Relaxed crystal structures

SiAs2S5 (R-3m), relaxed in r2SCAN+rVV10:
{"group": "R-3m", "cell": {"a": 3.466, "c": 45.115}, "sites": [["Si", "3a", 0, 0, 0], ["As", "6c", 0, 0, 0.1283], ["S", "3b", 0, 0, 0.5], ["S", "6c", 0, 0, 0.2361], ["S", "6c", 0, 0, 0.3615]]}

SiAs2S5 (P-421m), relaxed in r2SCAN+rVV10:
{"group": "P-42_1m", "cell": {"a": 8.924, "c": 5.405}, "sites": [["Si", "2a", 0, 0, 0], ["As", "4e", 0.1461, 0.3539, 0.9775], ["S", "2c", 0, 0.5, 0.7297], ["S", "8f", 0.1164, 0.1405, 0.7488]]}

SiAs2S5 (P-1), relaxed in r2SCAN+rVV10:
{"group": "P-1", "cell": {"a": 11.457, "b": 8.405, "c": 16.205, "alpha": 82.33, "beta": 97.39, "gamma": 90.3}, "sites": [["Si", "2i", 0.963, 0.124, 0.0405], ["Si", "2i", 0.2149, 0.3541, 0.0428], ["Si", "2i", 0.4642, 0.1221, 0.041], ["Si", "2i", 0.7123, 0.3565, 0.0402], ["S", "2i", 0.027, 0.8855, 0.0898], ["S", "2i", 0.2833, 0.5668, 0.0905], ["S", "2i", 0.5305, 0.8853, 0.0895], ["S", "2i", 0.7815, 0.5691, 0.0877], ["S", "2i", 0.0476, 0.3245, 0.0891], ["S", "2i", 0.2954, 0.1256, 0.0846], ["S", "2i", 0.5464, 0.3264, 0.0869], ["S", "2i", 0.7939, 0.1275, 0.0814], ["As", "2i", 0.2281, 0.4903, 0.3101], ["As", "2i", 0.2277, 0.9912, 0.3065], ["As", "2i", 0.4633, 0.2158, 0.3932], ["As", "2i", 0.4636, 0.7196, 0.3884], ["As", "2i", 0.7428, 0.2182, 0.3903], ["As", "2i", 0.7414, 0.721, 0.386], ["As", "2i", 0.9451, 0.4912, 0.3038], ["As", "2i", 0.9431, 0.9925, 0.3016], ["S", "2i", 0.3628, 0.3273, 0.2704], ["S", "2i", 0.3599, 0.8263, 0.2653], ["S", "2i", 0.3275, 0.0307, 0.4329], ["S", "2i", 0.3292, 0.5371, 0.4342], ["S", "2i", 0.0964, 0.3205, 0.3697], ["S", "2i", 0.0954, 0.8218, 0.366], ["S", "2i", 0.8887, 0.032, 0.4266], ["S", "2i", 0.8884, 0.537, 0.4269], ["S", "2i", 0.7964, 0.3255, 0.2652], ["S", "2i", 0.7951, 0.8278, 0.2606], ["S", "2i", 0.5888, 0.0822, 0.3268], ["S", "2i", 0.5885, 0.5814, 0.3236]]}

SiAs2S5 (P-1), relaxed in r2SCAN+rVV10:
{"group": "P-1", "cell": {"a": 11.45, "b": 8.419, "c": 16.388, "alpha": 97.56, "beta": 77.5, "gamma": 89.91}, "sites": [["Si", "2i", 0.9433, 0.1448, 0.0409], ["Si", "2i", 0.1935, 0.3762, 0.0449], ["Si", "2i", 0.444, 0.1445, 0.0421], ["Si", "2i", 0.6947, 0.3775, 0.0371], ["S", "2i", 0.9855, 0.9326, 0.0896], ["S", "2i", 0.2351, 0.6137, 0.0945], ["S", "2i", 0.4939, 0.9345, 0.0894], ["S", "2i", 0.7357, 0.6152, 0.0857], ["S", "2i", 0.0036, 0.3724, 0.0858], ["S", "2i", 0.2545, 0.1747, 0.0929], ["S", "2i", 0.5046, 0.3742, 0.0814], ["S", "2i", 0.7534, 0.1752, 0.084], ["As", "2i", 0.3215, 0.3933, 0.3067], ["As", "2i", 0.3217, 0.8922, 0.3056], ["As", "2i", 0.5148, 0.1616, 0.3918], ["As", "2i", 0.517, 0.6622, 0.3879], ["As", "2i", 0.7954, 0.1621, 0.3911], ["As", "2i", 0.7964, 0.6636, 0.3859], ["As", "2i", 0.04, 0.391, 0.3029], ["As", "2i", 0.0397, 0.8911, 0.3011], ["S", "2i", 0.4767, 0.2101, 0.2678], ["S", "2i", 0.4754, 0.707, 0.264], ["S", "2i", 0.3599, -0.0022, 0.432], ["S", "2i", 0.3606, 0.5028, 0.432], ["S", "2i", 0.1613, 0.2544, 0.3675], ["S", "2i", 0.1613, 0.7531, 0.3653], ["S", "2i", 0.924, 0.9936, 0.4269], ["S", "2i", 0.9238, 0.5005, 0.4271], ["S", "2i", 0.9089, 0.2079, 0.2654], ["S", "2i", 0.9123, 0.7055, 0.2601], ["S", "2i", 0.6743, 0.9946, 0.3258], ["S", "2i", 0.6752, 0.4916, 0.3229]]}

SiAs2S5 (C2), relaxed in r2SCAN+rVV10:
{"group": "C2", "cell": {"a": 12.392, "b": 4.827, "c": 7.612, "beta": 116.29}, "sites": [["Si", "2a", 0, 0, 0], ["As", "4c", 0.0819, 0.4395, 0.3615], ["S", "4c", 0.9097, 0.2525, 0.1254], ["S", "4c", 0.147, 0.7794, 0.218], ["S", "2b", 0, 0.7339, 0.5]]}

SiAs2S5 (C2), relaxed in r2SCAN+rVV10:
{"group": "C2", "cell": {"a": 10.022, "b": 5.685, "c": 7.957, "beta": 104.39}, "sites": [["Si", "2a", 0, 0, 0], ["As", "4c", 0.8832, -0.0189, 0.309], ["S", "4c", 0.8498, 0.2155, 0.0715], ["S", "4c", 0.0606, 0.7903, 0.2276], ["S", "2b", 0, 0.2511, 0.5]]}

SiAs2S5 (P212121), relaxed in r2SCAN+rVV10:
{"group": "P2_12_12_1", "cell": {"a": 8.798, "b": 8.831, "c": 10.933}, "sites": [["Si", "4a", 0.226, -0.0048, 0.2619], ["As", "4a", 0.1097, 0.3453, 0.2283], ["As", "4a", 0.096, 0.3779, 0.7551], ["S", "4a", 0.0719, 0.9348, 0.4025], ["S", "4a", 0.1175, 0.8695, 0.863], ["S", "4a", 0.1137, 0.1241, 0.1228], ["S", "4a", 0.1931, 0.1794, 0.6451], ["S", "4a", 0.1829, 0.563, 0.6295]]}

SiAs2S5 (P21/c), relaxed in r2SCAN+rVV10:
{"group": "P2_1/c", "cell": {"a": 7.695, "b": 10.784, "c": 9.398, "beta": 96.36}, "sites": [["Si", "4e", 0.0396, 0.0955, 0.104], ["As", "4e", 0.3126, 0.738, 0.5501], ["As", "4e", 0.4702, 0.0584, 0.1858], ["S", "4e", 0.0717, 0.7251, 0.8904], ["S", "4e", 0.1504, 0.0524, 0.9096], ["S", "4e", 0.2203, 0.0912, 0.2923], ["S", "4e", 0.3297, 0.562, 0.1175], ["S", "4e", 0.4767, 0.2445, 0.6033]]}

SiAs2S5 (P21/c), relaxed in r2SCAN:
{"group": "P2_1/c", "cell": {"a": 7.83, "b": 11.078, "c": 9.659, "beta": 98}, "sites": [["Si", "4e", 0.0406, 0.0956, 0.0976], ["As", "4e", 0.3182, 0.7352, 0.5512], ["As", "4e", 0.4725, 0.0661, 0.1822], ["S", "4e", 0.0728, 0.7309, 0.8981], ["S", "4e", 0.1432, 0.0499, 0.9091], ["S", "4e", 0.2268, 0.0969, 0.2808], ["S", "4e", 0.333, 0.5705, 0.12], ["S", "4e", 0.481, 0.2433, 0.5985]]}
